Relaxed structures from a DFT study of the reaction SiH2* → SiH* + H* (decomposition of an adsorbed fragment; the group's H moves to a surface Ge atom that is bonded to its site) bridging neighbouring atoms of two dimers in one row (Ge and Ge) on otherwise clean Ge(001)-2×1, strained by +1.5% in its plane

They can include metastable forms and reference structures, such as a clean host or a free molecule. Learned potentials proposed many of the starting structures, and made any amorphous part.

A slab (Ge112H34Si), relaxed in r2SCAN+rVV10 with the first 64 atoms held:
147
Lattice="16.241 0 0 0 16.241 0 0 0 25" pbc="T T F"
H 2.03 0.848 6
H 6.09 0.848 6
H 10.151 0.848 6
H 14.211 0.848 6
H 2.03 3.212 6
H 6.09 3.212 6
H 10.151 3.212 6
H 14.211 3.212 6
H 2.03 4.908 6
H 6.09 4.908 6
H 10.151 4.908 6
H 14.211 4.908 6
H 2.03 7.272 6
H 6.09 7.272 6
H 10.151 7.272 6
H 14.211 7.272 6
H 2.03 8.969 6
H 6.09 8.969 6
H 10.151 8.969 6
H 14.211 8.969 6
H 2.03 11.333 6
H 6.09 11.333 6
H 10.151 11.333 6
H 14.211 11.333 6
H 2.03 13.029 6
H 6.09 13.029 6
H 10.151 13.029 6
H 14.211 13.029 6
H 2.03 15.393 6
H 6.09 15.393 6
H 10.151 15.393 6
H 14.211 15.393 6
Ge 2.03 2.03 6.987
Ge 6.09 2.03 6.987
Ge 10.151 2.03 6.987
Ge 14.211 2.03 6.987
Ge 2.03 6.09 6.987
Ge 6.09 6.09 6.987
Ge 10.151 6.09 6.987
Ge 14.211 6.09 6.987
Ge 2.03 10.151 6.987
Ge 6.09 10.151 6.987
Ge 10.151 10.151 6.987
Ge 14.211 10.151 6.987
Ge 2.03 14.211 6.987
Ge 6.09 14.211 6.987
Ge 10.151 14.211 6.987
Ge 14.211 14.211 6.987
Ge 0 2.03 8.387
Ge 4.06 2.03 8.387
Ge 8.12 2.03 8.387
Ge 12.181 2.03 8.387
Ge 0 6.09 8.387
Ge 4.06 6.09 8.387
Ge 8.12 6.09 8.387
Ge 12.181 6.09 8.387
Ge 0 10.151 8.387
Ge 4.06 10.151 8.387
Ge 8.12 10.151 8.387
Ge 12.181 10.151 8.387
Ge 0 14.211 8.387
Ge 4.06 14.211 8.387
Ge 8.12 14.211 8.387
Ge 12.181 14.211 8.387
Ge 16.18 0.001 9.775
Ge 4.126 4.064 9.787
Ge 8.11 4.062 9.796
Ge 12.213 4.069 9.807
Ge 16.211 4.063 9.793
Ge 4.067 8.111 9.775
Ge 8.078 8.123 9.779
Ge 12.223 8.104 9.765
Ge 16.186 8.116 9.772
Ge 4.112 12.19 9.766
Ge 8.093 12.185 9.767
Ge 12.253 12.195 9.759
Ge 16.231 12.183 9.78
Ge 4.084 16.238 9.793
Ge 8.064 16.233 9.792
Ge 12.184 16.233 9.793
Ge 10.185 12.213 11.026
Ge 1.996 0.006 11.079
Ge 2.06 4.064 11.079
Ge 1.995 8.119 11.081
Ge 10.162 8.065 11.056
Ge 2.066 12.184 11.081
Ge 10.115 16.221 11.125
Ge 10.155 4.093 11.152
Ge 6.059 8.096 11.244
Ge 14.183 0.013 11.27
Ge 6.126 4.068 11.295
Ge 14.216 4.08 11.298
Ge 14.203 8.094 11.267
Ge 6.098 12.201 11.252
Ge 14.236 12.174 11.262
Ge 6.075 16.234 11.302
Ge 10.238 10.159 12.285
Ge 2.046 10.153 12.45
Ge 2.022 14.216 12.449
Ge 2.024 2.034 12.451
Ge 10.128 2.024 12.479
Ge 2.017 6.09 12.459
Ge 10.057 14.159 12.501
Ge 10.143 6.127 12.561
Ge 6.046 10.141 12.625
Ge 6.088 2.035 12.744
Ge 14.207 2.035 12.732
Ge 14.239 10.139 12.688
Ge 14.238 14.209 12.696
Ge 6.099 6.109 12.757
Ge 14.152 6.097 12.775
Ge 6.089 14.197 12.763
Ge 8.27 10.139 13.657
Ge 0.094 1.913 14.044
Ge 3.954 2.157 14.046
Ge 3.957 5.964 14.041
Ge 0.073 6.222 14.039
Ge 12.116 9.92 13.962
Ge 0.105 10.018 14.029
Ge 3.98 10.268 14.041
Ge 3.948 14.082 14.043
Ge 12.106 14.208 14.021
Ge 0.099 14.336 14.049
Ge 8.211 1.922 14.072
Ge 12.08 2.185 14.057
Ge 12.026 6.158 14.126
Ge 8.181 6.267 14.188
Ge 8.192 14.249 14.156
Ge 3.056 0 14.816
Ge 11.082 0.065 14.827
Ge 0.984 4.074 14.817
Ge 3.066 8.117 14.812
Ge 11.231 12.048 14.768
Ge 0.993 12.171 14.807
Ge 9.156 4.086 14.853
Ge 8.763 11.991 15.209
Ge 9.048 8.427 15.269
Ge 0.655 0.006 15.633
Ge 3.387 4.063 15.631
Ge 11.53 4.123 15.576
Ge 0.662 8.121 15.625
Ge 3.397 12.175 15.627
Ge 11.586 8.147 15.661
Ge 8.722 16.235 15.662
H 6.705 10.199 16.763
Si 8.198 10.167 16.788
H 8.636 10.272 18.21

A slab (Ge112H36Si), relaxed in r2SCAN+rVV10 with the first 64 atoms held:
149
Lattice="16.241 0 0 0 16.241 0 0 0 25" pbc="T T F"
H 2.03 0.848 6
H 6.09 0.848 6
H 10.151 0.848 6
H 14.211 0.848 6
H 2.03 3.212 6
H 6.09 3.212 6
H 10.151 3.212 6
H 14.211 3.212 6
H 2.03 4.908 6
H 6.09 4.908 6
H 10.151 4.908 6
H 14.211 4.908 6
H 2.03 7.272 6
H 6.09 7.272 6
H 10.151 7.272 6
H 14.211 7.272 6
H 2.03 8.969 6
H 6.09 8.969 6
H 10.151 8.969 6
H 14.211 8.969 6
H 2.03 11.333 6
H 6.09 11.333 6
H 10.151 11.333 6
H 14.211 11.333 6
H 2.03 13.029 6
H 6.09 13.029 6
H 10.151 13.029 6
H 14.211 13.029 6
H 2.03 15.393 6
H 6.09 15.393 6
H 10.151 15.393 6
H 14.211 15.393 6
Ge 2.03 2.03 6.987
Ge 6.09 2.03 6.987
Ge 10.151 2.03 6.987
Ge 14.211 2.03 6.987
Ge 2.03 6.09 6.987
Ge 6.09 6.09 6.987
Ge 10.151 6.09 6.987
Ge 14.211 6.09 6.987
Ge 2.03 10.151 6.987
Ge 6.09 10.151 6.987
Ge 10.151 10.151 6.987
Ge 14.211 10.151 6.987
Ge 2.03 14.211 6.987
Ge 6.09 14.211 6.987
Ge 10.151 14.211 6.987
Ge 14.211 14.211 6.987
Ge 0 2.03 8.387
Ge 4.06 2.03 8.387
Ge 8.12 2.03 8.387
Ge 12.181 2.03 8.387
Ge 0 6.09 8.387
Ge 4.06 6.09 8.387
Ge 8.12 6.09 8.387
Ge 12.181 6.09 8.387
Ge 0 10.151 8.387
Ge 4.06 10.151 8.387
Ge 8.12 10.151 8.387
Ge 12.181 10.151 8.387
Ge 0 14.211 8.387
Ge 4.06 14.211 8.387
Ge 8.12 14.211 8.387
Ge 12.181 14.211 8.387
Ge 16.172 0 9.781
Ge 4.125 4.064 9.787
Ge 8.103 4.061 9.789
Ge 12.216 4.068 9.801
Ge 16.213 4.062 9.792
Ge 4.068 8.113 9.776
Ge 8.073 8.116 9.771
Ge 12.221 8.102 9.76
Ge 16.185 8.117 9.775
Ge 4.116 12.19 9.767
Ge 8.105 12.188 9.771
Ge 12.256 12.196 9.758
Ge 16.234 12.184 9.782
Ge 4.081 16.237 9.797
Ge 8.06 16.238 9.79
Ge 12.175 16.234 9.798
Ge 10.152 8.076 11.036
Ge 10.197 12.22 11.034
Ge 1.99 0.003 11.082
Ge 2.06 4.063 11.081
Ge 10.152 4.081 11.13
Ge 1.997 8.121 11.084
Ge 2.07 12.185 11.082
Ge 10.1 16.216 11.127
Ge 6.063 8.105 11.245
Ge 6.105 12.207 11.249
Ge 14.172 0.004 11.28
Ge 6.126 4.064 11.296
Ge 14.217 4.071 11.295
Ge 14.196 8.106 11.268
Ge 14.24 12.183 11.263
Ge 6.077 16.228 11.306
Ge 10.267 10.149 12.257
Ge 2.022 2.034 12.454
Ge 10.13 2.026 12.471
Ge 2.019 6.091 12.457
Ge 10.131 6.118 12.513
Ge 2.053 10.154 12.453
Ge 2.022 14.214 12.455
Ge 10.083 14.177 12.505
Ge 6.07 10.153 12.629
Ge 6.086 2.028 12.746
Ge 14.199 2.031 12.738
Ge 6.085 6.11 12.748
Ge 14.247 10.148 12.691
Ge 14.21 14.206 12.721
Ge 14.177 6.097 12.758
Ge 6.109 14.192 12.775
Ge 8.311 10.167 13.635
Ge 12.086 10.139 13.904
Ge 0.09 1.909 14.046
Ge 3.952 2.153 14.048
Ge 3.953 5.965 14.047
Ge 0.084 6.221 14.048
Ge 0.112 10.026 14.035
Ge 3.995 10.275 14.041
Ge 3.957 14.081 14.044
Ge 12.064 14.158 14.022
Ge 8.212 1.897 14.071
Ge 12.066 2.166 14.059
Ge 12.026 6.032 14.071
Ge 8.186 6.221 14.145
Ge 0.091 14.333 14.051
Ge 8.224 14.217 14.166
Ge 11.12 0.03 14.846
Ge 0.984 4.066 14.82
Ge 3.073 8.126 14.811
Ge 1.002 12.179 14.815
Ge 3.057 16.235 14.817
Ge 9.153 4.05 14.868
Ge 11.426 8.16 15.191
Ge 8.933 8.406 15.24
Ge 8.858 11.965 15.227
Ge 11.358 12.097 15.197
Ge 0.655 0.002 15.633
Ge 3.388 4.06 15.635
Ge 11.539 4.087 15.627
Ge 0.672 8.127 15.628
Ge 3.407 12.178 15.632
Ge 8.748 16.219 15.666
H 11.931 8.261 16.643
H 11.919 12.068 16.631
H 6.717 10.149 16.797
Si 8.209 10.172 16.792
H 8.678 10.18 18.208

A slab (Ge112H34Si), relaxed in r2SCAN+rVV10 with the first 64 atoms held:
147
Lattice="16.241 0 0 0 16.241 0 0 0 25" pbc="T T F"
H 2.03 0.848 6
H 6.09 0.848 6
H 10.151 0.848 6
H 14.211 0.848 6
H 2.03 3.212 6
H 6.09 3.212 6
H 10.151 3.212 6
H 14.211 3.212 6
H 2.03 4.908 6
H 6.09 4.908 6
H 10.151 4.908 6
H 14.211 4.908 6
H 2.03 7.272 6
H 6.09 7.272 6
H 10.151 7.272 6
H 14.211 7.272 6
H 2.03 8.969 6
H 6.09 8.969 6
H 10.151 8.969 6
H 14.211 8.969 6
H 2.03 11.333 6
H 6.09 11.333 6
H 10.151 11.333 6
H 14.211 11.333 6
H 2.03 13.029 6
H 6.09 13.029 6
H 10.151 13.029 6
H 14.211 13.029 6
H 2.03 15.393 6
H 6.09 15.393 6
H 10.151 15.393 6
H 14.211 15.393 6
Ge 2.03 2.03 6.987
Ge 6.09 2.03 6.987
Ge 10.151 2.03 6.987
Ge 14.211 2.03 6.987
Ge 2.03 6.09 6.987
Ge 6.09 6.09 6.987
Ge 10.151 6.09 6.987
Ge 14.211 6.09 6.987
Ge 2.03 10.151 6.987
Ge 6.09 10.151 6.987
Ge 10.151 10.151 6.987
Ge 14.211 10.151 6.987
Ge 2.03 14.211 6.987
Ge 6.09 14.211 6.987
Ge 10.151 14.211 6.987
Ge 14.211 14.211 6.987
Ge 0 2.03 8.387
Ge 4.06 2.03 8.387
Ge 8.12 2.03 8.387
Ge 12.181 2.03 8.387
Ge 0 6.09 8.387
Ge 4.06 6.09 8.387
Ge 8.12 6.09 8.387
Ge 12.181 6.09 8.387
Ge 0 10.151 8.387
Ge 4.06 10.151 8.387
Ge 8.12 10.151 8.387
Ge 12.181 10.151 8.387
Ge 0 14.211 8.387
Ge 4.06 14.211 8.387
Ge 8.12 14.211 8.387
Ge 12.181 14.211 8.387
Ge 16.174 0 9.779
Ge 4.125 4.063 9.786
Ge 8.103 4.063 9.79
Ge 12.214 4.069 9.803
Ge 16.215 4.062 9.79
Ge 4.068 8.112 9.773
Ge 8.074 8.119 9.775
Ge 12.221 8.103 9.763
Ge 16.185 8.117 9.775
Ge 4.115 12.191 9.765
Ge 8.105 12.187 9.773
Ge 12.254 12.196 9.761
Ge 16.233 12.183 9.781
Ge 4.083 16.237 9.796
Ge 8.061 16.237 9.79
Ge 12.174 16.234 9.798
Ge 10.158 8.079 11.048
Ge 10.197 12.227 11.044
Ge 1.992 0.001 11.08
Ge 2.06 4.06 11.08
Ge 10.151 4.083 11.137
Ge 1.997 8.119 11.081
Ge 2.069 12.183 11.08
Ge 10.101 16.216 11.131
Ge 6.06 8.101 11.245
Ge 6.101 12.21 11.247
Ge 14.175 0.005 11.276
Ge 6.124 4.061 11.293
Ge 14.22 4.066 11.29
Ge 14.197 8.105 11.269
Ge 14.241 12.184 11.262
Ge 6.076 16.228 11.305
Ge 10.252 10.155 12.274
Ge 2.024 2.03 12.452
Ge 10.133 2.027 12.471
Ge 2.02 6.089 12.454
Ge 10.121 6.13 12.531
Ge 2.051 10.151 12.451
Ge 2.024 14.212 12.453
Ge 10.073 14.173 12.523
Ge 6.055 10.153 12.62
Ge 6.089 2.028 12.745
Ge 14.201 2.03 12.735
Ge 6.084 6.104 12.746
Ge 14.251 10.149 12.69
Ge 14.218 14.208 12.716
Ge 14.185 6.093 12.752
Ge 6.107 14.193 12.775
Ge 8.282 10.169 13.636
Ge 12.105 10.129 13.925
Ge 0.091 1.908 14.043
Ge 3.955 2.155 14.046
Ge 3.952 5.966 14.042
Ge 0.087 6.22 14.045
Ge 0.114 10.027 14.032
Ge 3.99 10.277 14.04
Ge 3.956 14.084 14.042
Ge 12.084 14.158 14.028
Ge 0.094 14.337 14.048
Ge 8.213 1.89 14.071
Ge 12.069 2.156 14.051
Ge 12.043 6.015 14.069
Ge 8.172 6.22 14.16
Ge 8.211 14.219 14.179
Ge 11.132 0.021 14.841
Ge 0.988 4.065 14.814
Ge 3.074 8.127 14.809
Ge 1.001 12.181 14.812
Ge 3.058 16.239 14.817
Ge 9.149 4.045 14.86
Ge 11.439 8.143 15.211
Ge 8.93 8.407 15.236
Ge 8.838 11.964 15.226
Ge 11.365 12.101 15.212
Ge 0.657 0.004 15.632
Ge 3.389 4.062 15.631
Ge 11.536 4.072 15.614
Ge 0.67 8.127 15.627
Ge 3.404 12.18 15.629
Ge 8.761 16.219 15.671
H 6.697 10.139 16.777
Si 8.189 10.168 16.786
H 8.645 10.178 18.207

A slab (Ge112H36Si), relaxed in r2SCAN+rVV10 with the first 64 atoms held:
149
Lattice="16.241 0 0 0 16.241 0 0 0 25" pbc="T T F"
H 2.03 0.848 6
H 6.09 0.848 6
H 10.151 0.848 6
H 14.211 0.848 6
H 2.03 3.212 6
H 6.09 3.212 6
H 10.151 3.212 6
H 14.211 3.212 6
H 2.03 4.908 6
H 6.09 4.908 6
H 10.151 4.908 6
H 14.211 4.908 6
H 2.03 7.272 6
H 6.09 7.272 6
H 10.151 7.272 6
H 14.211 7.272 6
H 2.03 8.969 6
H 6.09 8.969 6
H 10.151 8.969 6
H 14.211 8.969 6
H 2.03 11.333 6
H 6.09 11.333 6
H 10.151 11.333 6
H 14.211 11.333 6
H 2.03 13.029 6
H 6.09 13.029 6
H 10.151 13.029 6
H 14.211 13.029 6
H 2.03 15.393 6
H 6.09 15.393 6
H 10.151 15.393 6
H 14.211 15.393 6
Ge 2.03 2.03 6.987
Ge 6.09 2.03 6.987
Ge 10.151 2.03 6.987
Ge 14.211 2.03 6.987
Ge 2.03 6.09 6.987
Ge 6.09 6.09 6.987
Ge 10.151 6.09 6.987
Ge 14.211 6.09 6.987
Ge 2.03 10.151 6.987
Ge 6.09 10.151 6.987
Ge 10.151 10.151 6.987
Ge 14.211 10.151 6.987
Ge 2.03 14.211 6.987
Ge 6.09 14.211 6.987
Ge 10.151 14.211 6.987
Ge 14.211 14.211 6.987
Ge 0 2.03 8.387
Ge 4.06 2.03 8.387
Ge 8.12 2.03 8.387
Ge 12.181 2.03 8.387
Ge 0 6.09 8.387
Ge 4.06 6.09 8.387
Ge 8.12 6.09 8.387
Ge 12.181 6.09 8.387
Ge 0 10.151 8.387
Ge 4.06 10.151 8.387
Ge 8.12 10.151 8.387
Ge 12.181 10.151 8.387
Ge 0 14.211 8.387
Ge 4.06 14.211 8.387
Ge 8.12 14.211 8.387
Ge 12.181 14.211 8.387
Ge 16.172 0 9.781
Ge 4.125 4.064 9.787
Ge 8.104 4.061 9.789
Ge 12.217 4.068 9.801
Ge 16.214 4.062 9.792
Ge 4.069 8.113 9.775
Ge 8.073 8.117 9.77
Ge 12.222 8.103 9.76
Ge 16.186 8.117 9.775
Ge 4.116 12.189 9.767
Ge 8.104 12.188 9.77
Ge 12.256 12.195 9.758
Ge 16.234 12.183 9.782
Ge 4.082 16.237 9.797
Ge 8.061 16.238 9.79
Ge 12.175 16.235 9.798
Ge 10.153 8.077 11.036
Ge 10.195 12.22 11.033
Ge 1.991 0.001 11.082
Ge 2.06 4.061 11.081
Ge 10.152 4.079 11.13
Ge 1.997 8.119 11.083
Ge 2.07 12.182 11.083
Ge 10.1 16.216 11.129
Ge 6.064 8.106 11.245
Ge 6.106 12.208 11.249
Ge 14.172 0.004 11.281
Ge 6.126 4.064 11.295
Ge 14.218 4.07 11.295
Ge 14.197 8.106 11.268
Ge 14.241 12.184 11.262
Ge 6.077 16.229 11.306
Ge 10.267 10.149 12.255
Ge 2.024 2.031 12.454
Ge 10.135 2.026 12.476
Ge 2.02 6.089 12.456
Ge 10.133 6.118 12.512
Ge 2.052 10.151 12.455
Ge 2.022 14.213 12.455
Ge 10.085 14.175 12.506
Ge 6.073 10.154 12.629
Ge 6.087 2.03 12.746
Ge 14.202 2.031 12.739
Ge 6.085 6.111 12.748
Ge 14.248 10.148 12.69
Ge 14.21 14.206 12.722
Ge 14.179 6.097 12.757
Ge 6.109 14.193 12.775
Ge 8.313 10.167 13.637
Ge 12.086 10.142 13.902
Ge 0.092 1.909 14.047
Ge 3.953 2.156 14.049
Ge 3.953 5.97 14.045
Ge 0.085 6.223 14.048
Ge 0.113 10.027 14.037
Ge 3.997 10.279 14.043
Ge 3.957 14.085 14.043
Ge 12.065 14.161 14.022
Ge 8.212 1.896 14.074
Ge 12.072 2.168 14.064
Ge 12.026 6.031 14.07
Ge 8.188 6.22 14.142
Ge 0.092 14.335 14.051
Ge 8.225 14.217 14.165
Ge 11.125 0.033 14.85
Ge 0.987 4.068 14.818
Ge 3.074 8.131 14.812
Ge 1.001 12.181 14.816
Ge 3.058 16.239 14.819
Ge 9.154 4.048 14.871
Ge 11.428 8.162 15.188
Ge 8.933 8.406 15.24
Ge 8.86 11.964 15.229
Ge 11.36 12.099 15.197
Ge 0.657 0.003 15.634
Ge 3.39 4.064 15.634
Ge 11.541 4.089 15.632
Ge 0.671 8.128 15.631
Ge 3.406 12.182 15.63
Ge 8.753 16.217 15.665
H 11.934 8.263 16.641
H 11.922 12.066 16.631
Si 8.237 10.173 16.807
H 6.747 10.151 16.867
H 8.762 10.176 18.203

A slab (Ge112H34Si), relaxed in r2SCAN+rVV10 with the first 64 atoms held:
147
Lattice="16.241 0 0 0 16.241 0 0 0 25" pbc="T T F"
H 2.03 0.848 6
H 6.09 0.848 6
H 10.151 0.848 6
H 14.211 0.848 6
H 2.03 3.212 6
H 6.09 3.212 6
H 10.151 3.212 6
H 14.211 3.212 6
H 2.03 4.908 6
H 6.09 4.908 6
H 10.151 4.908 6
H 14.211 4.908 6
H 2.03 7.272 6
H 6.09 7.272 6
H 10.151 7.272 6
H 14.211 7.272 6
H 2.03 8.969 6
H 6.09 8.969 6
H 10.151 8.969 6
H 14.211 8.969 6
H 2.03 11.333 6
H 6.09 11.333 6
H 10.151 11.333 6
H 14.211 11.333 6
H 2.03 13.029 6
H 6.09 13.029 6
H 10.151 13.029 6
H 14.211 13.029 6
H 2.03 15.393 6
H 6.09 15.393 6
H 10.151 15.393 6
H 14.211 15.393 6
Ge 2.03 2.03 6.987
Ge 6.09 2.03 6.987
Ge 10.151 2.03 6.987
Ge 14.211 2.03 6.987
Ge 2.03 6.09 6.987
Ge 6.09 6.09 6.987
Ge 10.151 6.09 6.987
Ge 14.211 6.09 6.987
Ge 2.03 10.151 6.987
Ge 6.09 10.151 6.987
Ge 10.151 10.151 6.987
Ge 14.211 10.151 6.987
Ge 2.03 14.211 6.987
Ge 6.09 14.211 6.987
Ge 10.151 14.211 6.987
Ge 14.211 14.211 6.987
Ge 0 2.03 8.387
Ge 4.06 2.03 8.387
Ge 8.12 2.03 8.387
Ge 12.181 2.03 8.387
Ge 0 6.09 8.387
Ge 4.06 6.09 8.387
Ge 8.12 6.09 8.387
Ge 12.181 6.09 8.387
Ge 0 10.151 8.387
Ge 4.06 10.151 8.387
Ge 8.12 10.151 8.387
Ge 12.181 10.151 8.387
Ge 0 14.211 8.387
Ge 4.06 14.211 8.387
Ge 8.12 14.211 8.387
Ge 12.181 14.211 8.387
Ge 16.174 0 9.779
Ge 4.125 4.063 9.786
Ge 8.105 4.063 9.791
Ge 12.214 4.068 9.802
Ge 16.216 4.062 9.79
Ge 4.069 8.112 9.775
Ge 8.075 8.117 9.774
Ge 12.219 8.102 9.763
Ge 16.185 8.117 9.775
Ge 4.115 12.19 9.766
Ge 8.104 12.187 9.771
Ge 12.251 12.195 9.76
Ge 16.233 12.183 9.783
Ge 4.082 16.237 9.796
Ge 8.06 16.238 9.789
Ge 12.175 16.235 9.797
Ge 10.154 8.081 11.047
Ge 10.194 12.224 11.04
Ge 1.992 0 11.081
Ge 2.061 4.059 11.08
Ge 10.154 4.082 11.141
Ge 1.997 8.118 11.081
Ge 2.069 12.182 11.082
Ge 10.1 16.216 11.125
Ge 6.063 8.103 11.246
Ge 6.102 12.209 11.246
Ge 14.175 0.004 11.274
Ge 6.124 4.061 11.294
Ge 14.221 4.064 11.289
Ge 14.195 8.106 11.269
Ge 14.238 12.185 11.263
Ge 6.077 16.227 11.305
Ge 10.259 10.151 12.27
Ge 2.025 2.03 12.453
Ge 10.133 2.023 12.474
Ge 2.022 6.088 12.454
Ge 10.123 6.131 12.533
Ge 2.049 10.149 12.453
Ge 2.024 14.212 12.455
Ge 10.087 14.181 12.506
Ge 6.059 10.155 12.624
Ge 6.088 2.027 12.745
Ge 14.203 2.028 12.735
Ge 6.083 6.104 12.746
Ge 14.192 6.092 12.75
Ge 14.247 10.149 12.693
Ge 14.215 14.21 12.716
Ge 6.11 14.193 12.774
Ge 8.29 10.181 13.64
Ge 12.09 10.133 13.92
Ge 0.093 1.907 14.046
Ge 3.954 2.154 14.048
Ge 3.952 5.967 14.044
Ge 0.09 6.22 14.046
Ge 0.112 10.027 14.035
Ge 3.99 10.278 14.042
Ge 3.958 14.084 14.043
Ge 12.072 14.166 14.017
Ge 0.093 14.336 14.049
Ge 8.211 1.888 14.073
Ge 12.073 2.154 14.054
Ge 12.051 5.999 14.07
Ge 8.173 6.21 14.158
Ge 8.225 14.227 14.165
Ge 11.125 0.027 14.848
Ge 0.989 4.064 14.816
Ge 3.073 8.129 14.812
Ge 1.001 12.181 14.814
Ge 3.059 16.238 14.819
Ge 9.151 4.039 14.86
Ge 11.44 8.135 15.189
Ge 8.935 8.406 15.213
Ge 8.845 11.972 15.219
Ge 11.36 12.107 15.194
Ge 0.657 0.002 15.634
Ge 3.391 4.062 15.634
Ge 11.538 4.066 15.621
Ge 0.669 8.127 15.63
Ge 3.405 12.181 15.631
Ge 8.753 16.219 15.674
H 11.908 12.084 16.633
Si 8.428 10.176 16.844
H 9.29 10.195 18.077

A slab (Ge112H34Si), relaxed in r2SCAN+rVV10 with the first 64 atoms held:
147
Lattice="16.241 0 0 0 16.241 0 0 0 25" pbc="T T F"
H 2.03 0.848 6
H 6.09 0.848 6
H 10.151 0.848 6
H 14.211 0.848 6
H 2.03 3.212 6
H 6.09 3.212 6
H 10.151 3.212 6
H 14.211 3.212 6
H 2.03 4.908 6
H 6.09 4.908 6
H 10.151 4.908 6
H 14.211 4.908 6
H 2.03 7.272 6
H 6.09 7.272 6
H 10.151 7.272 6
H 14.211 7.272 6
H 2.03 8.969 6
H 6.09 8.969 6
H 10.151 8.969 6
H 14.211 8.969 6
H 2.03 11.333 6
H 6.09 11.333 6
H 10.151 11.333 6
H 14.211 11.333 6
H 2.03 13.029 6
H 6.09 13.029 6
H 10.151 13.029 6
H 14.211 13.029 6
H 2.03 15.393 6
H 6.09 15.393 6
H 10.151 15.393 6
H 14.211 15.393 6
Ge 2.03 2.03 6.987
Ge 6.09 2.03 6.987
Ge 10.151 2.03 6.987
Ge 14.211 2.03 6.987
Ge 2.03 6.09 6.987
Ge 6.09 6.09 6.987
Ge 10.151 6.09 6.987
Ge 14.211 6.09 6.987
Ge 2.03 10.151 6.987
Ge 6.09 10.151 6.987
Ge 10.151 10.151 6.987
Ge 14.211 10.151 6.987
Ge 2.03 14.211 6.987
Ge 6.09 14.211 6.987
Ge 10.151 14.211 6.987
Ge 14.211 14.211 6.987
Ge 0 2.03 8.387
Ge 4.06 2.03 8.387
Ge 8.12 2.03 8.387
Ge 12.181 2.03 8.387
Ge 0 6.09 8.387
Ge 4.06 6.09 8.387
Ge 8.12 6.09 8.387
Ge 12.181 6.09 8.387
Ge 0 10.151 8.387
Ge 4.06 10.151 8.387
Ge 8.12 10.151 8.387
Ge 12.181 10.151 8.387
Ge 0 14.211 8.387
Ge 4.06 14.211 8.387
Ge 8.12 14.211 8.387
Ge 12.181 14.211 8.387
Ge 16.172 0 9.779
Ge 4.12 4.061 9.782
Ge 8.103 4.061 9.782
Ge 12.227 4.065 9.791
Ge 16.217 4.061 9.786
Ge 4.062 8.113 9.772
Ge 8.081 8.122 9.777
Ge 12.214 8.112 9.771
Ge 16.179 8.119 9.777
Ge 4.111 12.188 9.765
Ge 8.112 12.184 9.778
Ge 12.25 12.187 9.773
Ge 16.226 12.182 9.782
Ge 4.079 16.238 9.794
Ge 8.064 16.239 9.789
Ge 12.181 16.237 9.796
Ge 1.99 0.001 11.081
Ge 2.059 4.06 11.08
Ge 10.159 4.071 11.105
Ge 1.994 8.12 11.083
Ge 10.15 8.109 11.074
Ge 2.064 12.185 11.077
Ge 10.19 12.212 11.072
Ge 10.107 16.223 11.122
Ge 6.061 8.105 11.234
Ge 6.103 12.208 11.241
Ge 14.178 -0.001 11.278
Ge 6.122 4.051 11.281
Ge 14.228 4.064 11.285
Ge 14.193 8.116 11.278
Ge 14.243 12.184 11.275
Ge 6.074 16.23 11.295
Ge 2.048 10.155 12.448
Ge 10.338 10.166 12.369
Ge 2.025 2.032 12.452
Ge 10.15 2.035 12.466
Ge 2.019 6.088 12.453
Ge 10.163 6.105 12.476
Ge 2.024 14.211 12.454
Ge 10.117 14.193 12.514
Ge 6.029 10.153 12.621
Ge 6.091 2.024 12.742
Ge 14.201 2.029 12.73
Ge 6.062 6.099 12.718
Ge 14.189 6.089 12.739
Ge 14.231 10.151 12.716
Ge 14.194 14.211 12.726
Ge 6.1 14.195 12.758
Ge 8.263 10.143 13.67
Ge 0.09 1.905 14.041
Ge 3.956 2.15 14.044
Ge 3.949 5.959 14.045
Ge 12.051 6.006 14.049
Ge 0.086 6.215 14.042
Ge 0.112 10.031 14.03
Ge 3.977 10.278 14.049
Ge 12.127 10.272 14.04
Ge 3.958 14.082 14.041
Ge 0.085 14.334 14.039
Ge 8.22 1.872 14.059
Ge 12.076 2.144 14.056
Ge 8.188 6.13 14.055
Ge 12.084 14.054 14.062
Ge 8.218 14.254 14.12
Ge 0.987 4.059 14.816
Ge 3.07 8.12 14.808
Ge 0.996 12.185 14.815
Ge 3.058 16.235 14.814
Ge 11.181 16.211 14.808
Ge 9.173 4.002 14.866
Ge 9.095 12.087 15.112
Ge 9.02 8.226 15.159
Ge 11.526 8.156 15.155
Ge 3.391 4.054 15.633
Ge 11.562 4.074 15.626
Ge 0.671 8.126 15.619
Ge 3.405 12.185 15.636
Ge 0.657 16.238 15.623
Ge 8.798 16.21 15.642
Ge 11.602 12.134 15.663
H 6.603 10.099 16.177
Si 8.106 10.171 16.243
H 11.892 8.166 16.653
